Relaxed structures from a DFT study of an adlayer of Me-amd on Al/Rh-terminated RhAl(110)

They can include metastable forms and reference structures, such as a clean host or a free molecule. Learned potentials proposed many of the starting structures, and made any amorphous part.

A slab (Al56C28H63N14Rh56), relaxed in rev-vdW-DF2 with the first 56 atoms held:
217
Lattice="14.6469 0 0 -4.8823 12.0831 0 0 0 27.5" pbc="T T F"
Al 3.662 0 6
Al 10.985 0 6
Rh 1.221 0.863 6
Rh 8.544 0.863 6
Al 6.103 1.726 6
Al 13.426 1.726 6
Rh 3.662 2.589 6
Rh 10.985 2.589 6
Al 1.221 3.452 6
Al 8.544 3.452 6
Rh -1.221 4.315 6
Rh 6.103 4.315 6
Al 3.662 5.178 6
Al 10.985 5.178 6
Rh 1.221 6.042 6
Rh 8.544 6.042 6
Al -1.221 6.905 6
Al 6.103 6.905 6
Rh 3.662 7.768 6
Rh 10.985 7.768 6
Al 1.221 8.631 6
Al 8.544 8.631 6
Rh -1.221 9.494 6
Rh 6.103 9.494 6
Al -3.662 10.357 6
Al 3.662 10.357 6
Rh 1.221 11.22 6
Rh 8.544 11.22 6
Al 0 0 8.114
Al 7.323 0 8.114
Rh 4.882 0.863 8.114
Rh 12.206 0.863 8.114
Al 2.441 1.726 8.114
Al 9.765 1.726 8.114
Rh 0 2.589 8.114
Rh 7.323 2.589 8.114
Al 4.882 3.452 8.114
Al 12.206 3.452 8.114
Rh 2.441 4.315 8.114
Rh 9.765 4.315 8.114
Al 0 5.178 8.114
Al 7.323 5.178 8.114
Rh -2.441 6.042 8.114
Rh 4.882 6.042 8.114
Al 2.441 6.905 8.114
Al 9.765 6.905 8.114
Rh 0 7.768 8.114
Rh 7.323 7.768 8.114
Al -2.441 8.631 8.114
Al 4.882 8.631 8.114
Rh 2.441 9.494 8.114
Rh 9.765 9.494 8.114
Al 0 10.357 8.114
Al 7.323 10.357 8.114
Rh -2.441 11.22 8.114
Rh 4.882 11.22 8.114
Al 11.002 0.001 10.233
Rh 1.217 0.867 10.173
Rh 8.512 0.885 10.199
Rh 3.68 2.567 10.168
Rh 11.02 2.575 10.181
Al 8.532 3.442 10.223
Rh 6.125 4.305 10.205
Al 3.662 5.176 10.219
Al 11 5.162 10.178
Rh 1.213 6.031 10.19
Rh 8.528 6.03 10.152
Al -1.215 6.906 10.206
Al 6.083 6.895 10.235
Rh 3.687 7.743 10.186
Rh 11 7.789 10.161
Al 1.216 8.646 10.206
Al 8.507 8.642 10.199
Rh -1.235 9.525 10.229
Rh 6.102 9.483 10.212
Al -3.667 10.357 10.215
Al 3.67 10.359 10.207
Rh 8.503 11.251 10.186
Al 6.105 1.728 10.304
Al 13.429 1.741 10.275
Al 1.2 3.447 10.252
Rh -1.191 4.293 10.256
Rh 1.202 11.254 10.257
Al -1.224 12.072 10.287
Al 9.79 1.753 12.236
Rh 2.431 4.307 12.213
Rh 9.764 4.331 12.154
Rh 12.148 6.102 12.154
Al 9.751 6.932 12.162
Rh 7.265 7.75 12.196
Rh -0.016 7.777 12.178
Rh 2.491 9.465 12.176
Rh 9.683 9.51 12.157
Rh 4.911 11.234 12.167
Al 2.405 1.755 12.277
Al 4.896 3.478 12.278
Rh 4.832 6.059 12.309
Al 2.439 6.927 12.285
Rh -2.574 11.241 12.321
Al 9.71 12.073 12.27
Al 7.323 0.069 12.434
Rh 4.789 0.926 12.391
Rh 12.22 0.923 12.376
Rh -0.018 2.541 12.398
Rh 7.331 2.692 12.399
Al 12.249 3.538 12.538
Al 7.357 5.244 12.483
Al -2.489 8.664 12.518
Al -0.017 10.394 12.498
Al 0.013 5.194 12.582
Al 4.92 8.659 12.719
Al 7.265 10.311 12.663
H 2.922 10.04 14.233
N 7.756 0.032 14.324
N 7.282 6.311 14.282
H 0.082 8.374 14.316
H 10.244 3.688 14.377
N 12.214 4.37 14.399
N 5.072 5.655 14.427
H 9.352 6.567 14.392
N -2.902 8.752 14.434
N 0.116 10.441 14.436
N -2.823 11.044 14.447
N 4.824 0.656 14.524
N 12.371 1.127 14.498
N 7.776 2.322 14.497
H 3.338 4.506 14.502
H 11.713 6.697 14.463
H 2.228 1.015 14.618
N -0.24 2.282 14.576
N -0.351 5.406 14.555
N 7.236 9.922 14.622
H 9.141 10.765 14.643
H 1.41 6.493 14.728
N 5.182 8.809 14.728
H 5.837 11.941 14.677
H 5.297 2.661 14.79
H 1.512 3.386 14.786
H 8.044 4.342 14.845
H 3.332 7.875 14.908
C 6.188 5.995 15.037
C 8.466 6.71 15.03
C 3.057 10.852 14.983
C 7.87 1.132 15.069
C 10.969 4.098 15.106
C -1.453 4.933 15.132
C 0.201 9.162 15.097
C -2.962 9.914 15.105
C 0.037 11.576 15.149
C 1.882 0.167 15.211
C 11.165 0.715 15.198
H 10.414 1.521 15.169
C 13.37 1.694 15.185
C 3.983 5.069 15.2
C -2.91 7.529 15.187
C 4.749 1.87 15.315
H 8.431 7.771 15.312
C 6.236 9.375 15.328
H 0.815 0.33 15.429
H 3.704 2.209 15.43
C 0.784 2.883 15.432
C 7.851 3.438 15.413
C 0.653 6.051 15.389
C 8.422 10.332 15.355
H 4.074 10.76 15.385
H 10.52 5.007 15.535
C 4.118 8.269 15.568
H 1.175 8.975 15.586
H 3.35 5.832 15.675
H -2 7.419 15.802
H -0.6 8.995 15.838
H 8.93 9.48 15.841
H 2.327 10.671 15.786
H 11.085 3.361 15.921
H 8.65 6.106 15.937
H 10.861 7.422 15.852
H 6.894 3.554 15.951
H 4.333 4.375 15.981
H 0.231 6.863 16
H 1.322 2.162 16.067
H 0.373 3.63 16.122
H 1.173 5.353 16.067
H 8.208 11.077 16.135
H 2.437 0.181 16.164
H 8.646 3.338 16.173
H 4.46 7.45 16.208
H 3.652 9.014 16.231
H 11.322 0.434 16.255
H 5.183 1.778 16.326
C 6.306 6.016 16.546
C 8.12 1.034 16.566
C -1.657 5.035 16.63
C -3.192 9.926 16.605
C 13.33 1.622 16.709
C 0.084 11.518 16.668
H 9.098 1.462 16.833
C 6.305 9.476 16.84
H 8.108 0.003 16.926
H 7.049 5.297 16.918
H 12.073 5.591 16.869
H 6.647 7.004 16.877
H -3.902 10.713 16.892
H 13.44 0.58 17.049
H 5.356 5.795 17.042
H -3.581 8.97 16.971
H 0.078 10.487 17.036
H 7.365 1.607 17.124
H 12.374 1.981 17.113
H 12.861 4.036 17.061
H -0.821 5.52 17.142
H -2.254 10.127 17.146
H 6.241 10.537 17.134
H -0.767 12.047 17.119
H 0.99 12 17.055
H -0.516 2.194 17.181
H 7.266 9.106 17.226
H 5.499 8.938 17.346

A slab (Al56C32H72N16Rh56), relaxed in rev-vdW-DF2 with the first 56 atoms held:
232
Lattice="14.6469 0 0 -4.8823 12.0831 0 0 0 27.5" pbc="T T F"
Al 3.662 0 6
Al 10.985 0 6
Rh 1.221 0.863 6
Rh 8.544 0.863 6
Al 6.103 1.726 6
Al 13.426 1.726 6
Rh 3.662 2.589 6
Rh 10.985 2.589 6
Al 1.221 3.452 6
Al 8.544 3.452 6
Rh -1.221 4.315 6
Rh 6.103 4.315 6
Al 3.662 5.178 6
Al 10.985 5.178 6
Rh 1.221 6.042 6
Rh 8.544 6.042 6
Al -1.221 6.905 6
Al 6.103 6.905 6
Rh 3.662 7.768 6
Rh 10.985 7.768 6
Al 1.221 8.631 6
Al 8.544 8.631 6
Rh -1.221 9.494 6
Rh 6.103 9.494 6
Al -3.662 10.357 6
Al 3.662 10.357 6
Rh 1.221 11.22 6
Rh 8.544 11.22 6
Al 0 0 8.114
Al 7.323 0 8.114
Rh 4.882 0.863 8.114
Rh 12.206 0.863 8.114
Al 2.441 1.726 8.114
Al 9.765 1.726 8.114
Rh 0 2.589 8.114
Rh 7.323 2.589 8.114
Al 4.882 3.452 8.114
Al 12.206 3.452 8.114
Rh 2.441 4.315 8.114
Rh 9.765 4.315 8.114
Al 0 5.178 8.114
Al 7.323 5.178 8.114
Rh -2.441 6.042 8.114
Rh 4.882 6.042 8.114
Al 2.441 6.905 8.114
Al 9.765 6.905 8.114
Rh 0 7.768 8.114
Rh 7.323 7.768 8.114
Al -2.441 8.631 8.114
Al 4.882 8.631 8.114
Rh 2.441 9.494 8.114
Rh 9.765 9.494 8.114
Al 0 10.357 8.114
Al 7.323 10.357 8.114
Rh -2.441 11.22 8.114
Rh 4.882 11.22 8.114
Rh 1.22 0.884 10.161
Rh 8.544 0.884 10.161
Rh 3.693 2.573 10.164
Rh 11.017 2.573 10.164
Rh -1.184 4.304 10.218
Rh 6.139 4.304 10.218
Al 3.657 5.191 10.224
Al 10.98 5.191 10.224
Rh 1.245 5.998 10.228
Rh 8.568 5.998 10.228
Al -1.234 6.908 10.187
Al 6.09 6.909 10.187
Rh 3.646 7.775 10.188
Rh 10.97 7.775 10.188
Al 1.215 8.618 10.201
Al 8.538 8.618 10.201
Rh -1.259 9.523 10.22
Rh 6.064 9.523 10.22
Al -3.658 10.348 10.232
Al 3.665 10.348 10.232
Rh 1.196 11.223 10.192
Rh 8.52 11.223 10.192
Al -1.201 12.081 10.236
Al 6.123 12.081 10.235
Al 6.132 1.72 10.279
Al 13.455 1.72 10.279
Al 1.238 3.456 10.29
Al 8.561 3.456 10.29
Rh -0.014 7.725 12.127
Rh 7.309 7.725 12.127
Al 4.969 3.382 12.223
Al 12.293 3.382 12.223
Rh 4.809 6.149 12.176
Rh 12.132 6.149 12.176
Rh 2.431 9.453 12.203
Rh 9.755 9.453 12.203
Al -4.878 12.076 12.223
Al 2.445 12.076 12.223
Al 2.502 1.732 12.261
Al 9.826 1.732 12.261
Rh 2.603 4.278 12.336
Rh 9.927 4.278 12.336
Rh -2.43 11.302 12.281
Rh 4.894 11.303 12.281
Rh 4.89 0.795 12.378
Rh 12.214 0.795 12.378
Rh 0.151 2.54 12.427
Rh 7.474 2.54 12.427
Al 0.026 5.133 12.429
Al 7.35 5.133 12.429
Al -0.109 10.273 12.432
Al 7.214 10.274 12.432
Al 2.333 6.838 12.73
Al 9.657 6.838 12.73
Al -2.513 8.696 12.663
Al 4.811 8.696 12.664
H 4.824 5.963 14.154
H 12.148 5.962 14.153
H 1.97 9.329 14.245
H 9.293 9.33 14.244
N -0.586 5.04 14.274
N 6.738 5.04 14.274
H -1.07 7.045 14.328
H 6.254 7.046 14.325
N -0.079 9.702 14.336
N 7.244 9.703 14.335
N 3.075 4.397 14.448
N 10.399 4.398 14.449
N -2.339 11.729 14.399
N 4.984 11.729 14.399
N 4.665 0.539 14.545
N 11.988 0.54 14.545
H 1.467 11.037 14.521
H 8.79 11.037 14.521
H 0.527 0.045 14.597
H 7.85 0.045 14.597
N 0.394 3.026 14.6
N 7.717 3.026 14.6
H 4.999 3.552 14.583
H 12.322 3.553 14.581
C -1.482 6.085 14.637
C 5.841 6.086 14.636
H -3.884 10.428 14.649
H 3.439 10.428 14.649
H 3.672 2.419 14.669
H 10.995 2.42 14.672
N 2.064 6.43 14.702
N 9.386 6.43 14.702
N -2.188 8.859 14.686
N 5.136 8.86 14.686
H 6.481 1.428 14.827
H 13.805 1.428 14.827
C 1.246 10.007 14.785
C 8.57 10.008 14.784
H 1.831 1.598 15.004
H 9.155 1.599 15.004
C 3.977 3.415 14.982
C 11.301 3.417 14.982
H 0.55 7.771 15.018
H 7.873 7.772 15.017
C -3.602 11.42 14.983
C 3.721 11.42 14.983
C 3.544 0.122 15.131
C 10.867 0.123 15.131
C -0.179 4.1 15.118
C 7.144 4.1 15.117
H 3.328 7.988 15.119
H 10.65 7.989 15.118
C 2.698 5.376 15.238
C 10.021 5.377 15.238
C -1.037 9.31 15.175
C 6.286 9.311 15.175
C 5.694 1.008 15.443
C 13.017 1.008 15.443
C 1.184 2.273 15.553
C 8.508 2.274 15.553
C 1.217 7.16 15.617
C 8.54 7.161 15.616
H -1.708 6.143 15.71
H 5.617 6.146 15.71
C -3.164 8.426 15.662
C 4.16 8.427 15.663
H 1.45 9.87 15.856
H 8.774 9.87 15.855
H 6.109 0.21 16.09
H 13.431 0.211 16.09
H 5.351 1.802 16.128
H 12.675 1.802 16.127
H 4.068 3.433 16.079
H 11.395 3.437 16.079
H -3.669 11.469 16.084
H 3.655 11.469 16.084
H 1.825 2.927 16.16
H 9.149 2.927 16.16
H 0.598 6.491 16.23
H 7.92 6.493 16.229
H 0.58 1.677 16.262
H 7.904 1.677 16.262
H -2.775 7.65 16.342
H 4.551 7.652 16.343
H 1.762 7.826 16.313
H 9.085 7.826 16.312
H -3.538 9.244 16.303
H 3.785 9.245 16.303
C 3.44 0.282 16.639
C 10.763 0.284 16.639
C -0.363 4.206 16.618
C 6.96 4.206 16.617
C 3.02 5.36 16.729
C 10.341 5.361 16.729
C -0.832 9.272 16.674
C 6.492 9.274 16.674
H 3.388 1.352 16.899
H 10.711 1.354 16.898
H -1 5.046 16.913
H 6.323 5.046 16.912
H 4.108 5.393 16.884
H 11.428 5.398 16.886
H -0.814 3.283 17.013
H 6.509 3.283 17.013
H -0.755 8.228 17.018
H 6.57 8.23 17.019
H 0.063 9.804 17.004
H 7.387 9.807 17.004
H 0.599 4.33 17.132
H 7.922 4.331 17.131
H -2.316 11.879 17.077
H 5.006 11.881 17.077
H -0.551 11.967 17.139
H 6.772 11.968 17.139
H 2.664 4.45 17.233
H 9.989 4.448 17.232
H 2.591 6.221 17.248
H 9.907 6.219 17.249
H -1.696 9.71 17.189
H 5.628 9.711 17.189

A slab (Al56C32H72N16Rh56), relaxed in rev-vdW-DF2 with the first 56 atoms held:
232
Lattice="14.6469 0 0 -4.8823 12.0831 0 0 0 27.5" pbc="T T F"
Al 3.662 0 6
Al 10.985 0 6
Rh 1.221 0.863 6
Rh 8.544 0.863 6
Al 6.103 1.726 6
Al 13.426 1.726 6
Rh 3.662 2.589 6
Rh 10.985 2.589 6
Al 1.221 3.452 6
Al 8.544 3.452 6
Rh -1.221 4.315 6
Rh 6.103 4.315 6
Al 3.662 5.178 6
Al 10.985 5.178 6
Rh 1.221 6.042 6
Rh 8.544 6.042 6
Al -1.221 6.905 6
Al 6.103 6.905 6
Rh 3.662 7.768 6
Rh 10.985 7.768 6
Al 1.221 8.631 6
Al 8.544 8.631 6
Rh -1.221 9.494 6
Rh 6.103 9.494 6
Al -3.662 10.357 6
Al 3.662 10.357 6
Rh 1.221 11.22 6
Rh 8.544 11.22 6
Al 0 0 8.114
Al 7.323 0 8.114
Rh 4.882 0.863 8.114
Rh 12.206 0.863 8.114
Al 2.441 1.726 8.114
Al 9.765 1.726 8.114
Rh 0 2.589 8.114
Rh 7.323 2.589 8.114
Al 4.882 3.452 8.114
Al 12.206 3.452 8.114
Rh 2.441 4.315 8.114
Rh 9.765 4.315 8.114
Al 0 5.178 8.114
Al 7.323 5.178 8.114
Rh -2.441 6.042 8.114
Rh 4.882 6.042 8.114
Al 2.441 6.905 8.114
Al 9.765 6.905 8.114
Rh 0 7.768 8.114
Rh 7.323 7.768 8.114
Al -2.441 8.631 8.114
Al 4.882 8.631 8.114
Rh 2.441 9.494 8.114
Rh 9.765 9.494 8.114
Al 0 10.357 8.114
Al 7.323 10.357 8.114
Rh -2.441 11.22 8.114
Rh 4.882 11.22 8.114
Rh 1.252 0.868 10.171
Rh 8.575 0.868 10.171
Al 6.082 1.742 10.195
Al 13.406 1.742 10.195
Rh 3.674 2.587 10.211
Rh 10.997 2.587 10.211
Al 1.22 3.462 10.201
Al 8.543 3.462 10.202
Rh -1.231 4.342 10.215
Rh 6.093 4.342 10.215
Al 3.695 5.179 10.234
Al 11.019 5.179 10.234
Rh 1.188 6.056 10.187
Rh 8.512 6.056 10.188
Rh 3.69 7.757 10.198
Rh 11.013 7.757 10.198
Al 1.216 8.63 10.201
Al 8.539 8.63 10.201
Rh -1.252 9.523 10.213
Rh 6.072 9.523 10.213
Rh 1.228 11.178 10.164
Rh 8.552 11.178 10.164
Al -1.234 12.066 10.236
Al 6.09 12.066 10.236
Al -1.254 6.897 10.269
Al 6.069 6.897 10.269
Al -3.641 10.337 10.279
Al 3.682 10.337 10.279
Al -0.001 0.016 12.132
Al 7.322 0.016 12.132
Rh 4.851 0.869 12.192
Rh 12.175 0.869 12.192
Rh -0.062 2.627 12.172
Rh 7.262 2.627 12.173
Rh 2.436 4.379 12.162
Rh 9.76 4.378 12.162
Al 2.45 6.92 12.226
Al 9.773 6.92 12.226
Rh -0.082 7.868 12.189
Rh 7.241 7.868 12.189
Rh 2.37 9.473 12.281
Rh 9.694 9.472 12.28
Al 2.49 1.793 12.421
Al 9.813 1.792 12.422
Rh 4.855 6.053 12.412
Rh 12.179 6.053 12.413
Al -0.045 10.436 12.428
Al 7.279 10.436 12.427
Rh -2.5 11.31 12.377
Rh 4.824 11.31 12.376
Al -0.039 5.223 12.472
Al 7.284 5.223 12.472
Al 4.836 3.392 12.765
Al 12.159 3.391 12.766
Al -2.505 8.672 12.789
Al 4.818 8.672 12.789
H 0.331 2.942 14.112
H 7.657 2.952 14.114
H 0.446 7.831 14.146
H 7.769 7.831 14.146
H 2.096 11.442 14.133
H 9.422 11.438 14.133
N 0.045 11.609 14.169
N 7.37 11.607 14.167
N 2.32 2.301 14.326
N 9.643 2.3 14.326
H 2.045 4.936 14.337
H 9.368 4.937 14.337
N 2.264 8.842 14.347
N 9.588 8.839 14.347
H 0.585 1.185 14.418
H 7.9 1.194 14.414
N 0.052 5.415 14.415
N 7.375 5.417 14.416
N -2.163 5.916 14.58
N 5.161 5.918 14.579
N -2.217 11.498 14.618
N 5.109 11.498 14.614
C 0.941 2.178 14.682
C 8.263 2.183 14.681
N 4.484 2.923 14.77
N 11.807 2.921 14.771
C 0.946 8.569 14.829
C 8.269 8.569 14.829
N -2.822 8.726 14.79
N 4.501 8.727 14.79
C 1.307 11.727 14.845
C 8.632 11.724 14.844
H 3.237 6.547 14.882
H 10.561 6.545 14.883
H 0.321 9.465 14.855
H 7.645 9.465 14.854
C -0.997 11.662 15.047
C 6.328 11.662 15.045
C 1.281 5.175 15.099
C 8.605 5.177 15.099
H 6.372 0.656 15.217
H 13.699 0.653 15.215
C 3.258 2.61 15.21
C 10.581 2.608 15.21
C -1.007 5.709 15.175
C 6.317 5.712 15.175
C 3.25 8.759 15.231
C 10.574 8.757 15.231
H -0.939 3.48 15.345
H 6.384 3.483 15.345
H -1.006 7.967 15.324
H 6.318 7.971 15.325
H -4.087 10.944 15.276
H 3.237 10.948 15.268
C 3.99 5.965 15.401
C 11.314 5.963 15.402
H 3.598 4.954 15.548
H 10.922 4.953 15.55
H 0.711 2.352 15.741
H 8.032 2.355 15.742
H 1.614 6.049 15.676
H 8.938 6.053 15.676
H 1.406 11.023 15.687
H 8.73 11.021 15.687
C -3.203 11.41 15.674
C 4.12 11.414 15.668
C 5.479 3.099 15.802
C 12.802 3.096 15.802
H 1.226 4.328 15.799
H 8.549 4.332 15.801
H 0.922 8.098 15.823
H 8.245 8.097 15.823
C -1.777 8.583 15.764
C 5.545 8.585 15.765
H 1.407 0.309 16.091
H 8.73 0.313 16.082
H -1.334 9.543 16.054
H 5.987 9.545 16.057
H 5.745 2.161 16.325
H 13.068 2.157 16.324
H 4.146 6.41 16.393
H 11.471 6.41 16.394
H -2.868 10.792 16.517
H 4.452 10.797 16.513
C -0.678 11.844 16.526
C 6.646 11.842 16.523
H 5.157 3.807 16.58
H 12.481 3.803 16.581
H 4.967 0.53 16.674
H 12.289 0.53 16.673
C 2.963 2.675 16.702
C 10.285 2.673 16.703
C -0.775 5.785 16.68
C 6.548 5.788 16.68
H -2.094 8.076 16.683
H 5.228 8.076 16.683
C 2.908 8.734 16.718
C 10.231 8.729 16.718
H -0.094 6.619 16.91
H 7.229 6.623 16.91
H 2.091 9.437 16.932
H 9.415 9.434 16.933
H 9.364 2.15 16.978
H 2.041 2.154 16.978
H 2.871 3.722 17.035
H 10.191 3.72 17.036
H -0.283 4.875 17.048
H 7.041 4.878 17.049
H -0.262 10.92 16.962
H 7.066 10.919 16.958
H 3.33 0.038 17.114
H 10.653 0.031 17.113
H 2.578 7.737 17.053
H 9.899 7.733 17.051
H 3.774 2.236 17.289
H 11.097 2.235 17.289
H -1.687 5.926 17.263
H 5.636 5.929 17.263
H -3.568 9.018 17.344
H 3.756 9.025 17.343

A slab (Al56C32H72N16Rh56), relaxed in rev-vdW-DF2 with the first 56 atoms held:
232
Lattice="14.6469 0 0 -4.8823 12.0831 0 0 0 27.5" pbc="T T F"
Al 3.662 0 6
Al 10.985 0 6
Rh 1.221 0.863 6
Rh 8.544 0.863 6
Al 6.103 1.726 6
Al 13.426 1.726 6
Rh 3.662 2.589 6
Rh 10.985 2.589 6
Al 1.221 3.452 6
Al 8.544 3.452 6
Rh -1.221 4.315 6
Rh 6.103 4.315 6
Al 3.662 5.178 6
Al 10.985 5.178 6
Rh 1.221 6.042 6
Rh 8.544 6.042 6
Al -1.221 6.905 6
Al 6.103 6.905 6
Rh 3.662 7.768 6
Rh 10.985 7.768 6
Al 1.221 8.631 6
Al 8.544 8.631 6
Rh -1.221 9.494 6
Rh 6.103 9.494 6
Al -3.662 10.357 6
Al 3.662 10.357 6
Rh 1.221 11.22 6
Rh 8.544 11.22 6
Al 0 0 8.114
Al 7.323 0 8.114
Rh 4.882 0.863 8.114
Rh 12.206 0.863 8.114
Al 2.441 1.726 8.114
Al 9.765 1.726 8.114
Rh 0 2.589 8.114
Rh 7.323 2.589 8.114
Al 4.882 3.452 8.114
Al 12.206 3.452 8.114
Rh 2.441 4.315 8.114
Rh 9.765 4.315 8.114
Al 0 5.178 8.114
Al 7.323 5.178 8.114
Rh -2.441 6.042 8.114
Rh 4.882 6.042 8.114
Al 2.441 6.905 8.114
Al 9.765 6.905 8.114
Rh 0 7.768 8.114
Rh 7.323 7.768 8.114
Al -2.441 8.631 8.114
Al 4.882 8.631 8.114
Rh 2.441 9.494 8.114
Rh 9.765 9.494 8.114
Al 0 10.357 8.114
Al 7.323 10.357 8.114
Rh -2.441 11.22 8.114
Rh 4.882 11.22 8.114
Rh -1.226 4.321 10.136
Al 3.671 0.009 10.23
Rh 1.232 0.858 10.159
Rh 8.566 0.854 10.234
Al 6.08 1.72 10.202
Al 13.434 1.707 10.214
Rh 10.998 2.543 10.182
Rh 3.647 2.609 10.203
Al 1.251 3.425 10.229
Al 8.52 3.437 10.198
Rh 6.091 4.314 10.161
Al 3.642 5.142 10.226
Al 10.976 5.187 10.19
Rh 1.217 6.034 10.174
Rh 8.549 6.079 10.171
Al 6.09 6.925 10.166
Rh 11.017 7.74 10.231
Rh 3.641 7.812 10.179
Al 8.539 8.63 10.222
Rh 6.091 9.529 10.225
Al -3.646 10.339 10.19
Rh 8.507 11.228 10.184
Al -1.233 6.912 10.283
Al 1.205 8.637 10.304
Rh -1.189 9.476 10.263
Al 3.677 10.374 10.309
Rh 1.245 11.208 10.268
Al 6.107 12.075 10.286
Rh 9.747 4.304 12.112
Rh 4.855 6.062 12.122
Rh 4.797 0.956 12.217
Rh 0.047 2.557 12.192
Rh 7.156 2.66 12.196
Al 12.256 3.389 12.204
Al -0.009 5.124 12.238
Al 7.332 5.152 12.235
Rh 7.312 7.672 12.193
Rh 9.781 9.47 12.162
Rh -2.453 11.239 12.183
Al 9.762 12.076 12.2
Rh 12.16 5.895 12.302
Al 2.447 6.867 12.262
Al 7.432 0.035 12.397
Rh 12.242 0.846 12.378
Al 9.787 1.78 12.432
Rh 2.386 4.294 12.366
Rh 0.008 7.623 12.39
Al 4.945 8.725 12.402
Rh 2.456 9.432 12.391
Rh 5 11.284 12.411
Al -2.409 8.599 12.505
Al 9.752 6.867 12.606
Al 7.432 10.321 12.597
Al 0.028 10.353 12.565
Al 4.841 3.567 12.72
Al 2.53 1.761 13.043
H 5.379 0.48 14.047
H 4.669 6.553 14.049
N 7.302 1.323 14.071
N 6.043 8.158 14.122
H -3.377 11.507 14.134
N 9.387 2.268 14.312
H 0.269 0.644 14.445
N 11.969 5.643 14.429
N -2.372 8.598 14.44
H 10.37 9.389 14.365
N 12.071 0.861 14.538
H 11.123 3.371 14.497
N 2.397 4.08 14.526
N 9.842 6.464 14.537
N -0.316 7.558 14.546
N 2.186 9.298 14.505
N 0.183 10.401 14.524
H 0.456 3.384 14.588
N 4.699 4.116 14.647
H -0.664 5.331 14.555
N 7.531 9.846 14.576
H -1.681 11.203 14.566
N 5.238 11.662 14.577
C 6.042 1.048 14.742
H 13.724 2.096 14.682
H 13.027 3.875 14.723
H 6.304 6.165 14.67
C 5.52 6.917 14.669
H 7.941 7.148 14.674
C 8.237 1.936 14.846
H 3.337 10.914 14.842
C 1.197 0.225 14.867
H 6.748 4.027 14.904
H 1.415 6.434 14.856
H 3.099 7.482 14.919
H 4.169 8.882 14.934
H 9.102 11.1 14.933
N 2.231 1.208 15.006
C -1.577 4.936 14.997
C 6.711 8.932 15.025
H 5.486 1.92 15.079
C 10.219 3.163 15.071
C -3.529 9.094 15.132
C 11.089 0.246 15.2
H 9.676 4.106 15.205
C 3.505 4.258 15.236
C 10.92 5.957 15.155
C -1.382 8.053 15.152
C 3.175 8.537 15.214
C 1.231 9.914 15.183
C 1.177 3.835 15.281
C 8.693 6.739 15.35
C -0.879 11.011 15.28
C 13.023 1.593 15.353
C 0.674 6.989 15.44
C 5.845 4.126 15.526
C 8.437 10.469 15.513
C 4.16 11.267 15.453
H 6.188 0.365 15.594
H 0.75 4.739 15.706
H 5.105 6.999 15.686
H -0.595 11.966 15.736
H 8.27 5.836 15.837
H 10.638 8.343 15.772
H -3.311 9.977 15.753
H -3.919 11.78 15.795
H 13.613 0.946 16.024
H 12.548 2.354 15.996
H 1.195 7.735 16.043
H 9.034 9.714 16.045
H 8.67 0.002 16.087
H 10.515 2.784 16.063
H 1.329 3.138 16.111
H -1.473 4.996 16.096
H 5.952 5.033 16.14
H 8.891 7.48 16.148
H -1.281 10.365 16.075
H 5.782 3.285 16.225
H 0.225 6.303 16.174
H 4.45 10.468 16.155
C 2.635 1.399 16.299
C 8.005 2.25 16.31
H 3.092 8.579 16.315
H 7.953 11.088 16.272
H 7.971 3.336 16.472
C 6.51 8.698 16.507
N 3.805 1.904 16.593
H 3.231 5.875 16.601
C 11.064 0.288 16.728
H 7.089 1.806 16.705
C 3.387 4.782 16.654
C 10.838 5.758 16.659
C -1.461 8.018 16.668
C 1.36 10.141 16.687
H 6.832 7.693 16.814
H 5.442 8.775 16.757
H 8.846 1.89 16.912
H 9.934 5.194 16.927
H 2.331 10.601 16.915
H -1.494 6.985 17.04
H 10.293 0.965 17.114
H 11.692 5.219 17.077
H -2.337 8.545 17.056
H -0.571 8.474 17.117
H 7.057 9.426 17.112
H 0.577 10.809 17.059
H 5.943 11.384 17.143
H 12.011 0.619 17.162
H 0.64 1.045 17.18
H 2.525 4.358 17.178
H 10.759 6.727 17.174
H 4.274 4.594 17.264
H 1.31 9.215 17.277
C 1.702 0.992 17.446
H -2.968 12.053 17.805
C 4.215 1.954 17.979
H 5.255 2.316 18.037
H 1.859 1.664 18.301
H 4.195 0.961 18.475
H 3.615 2.637 18.618
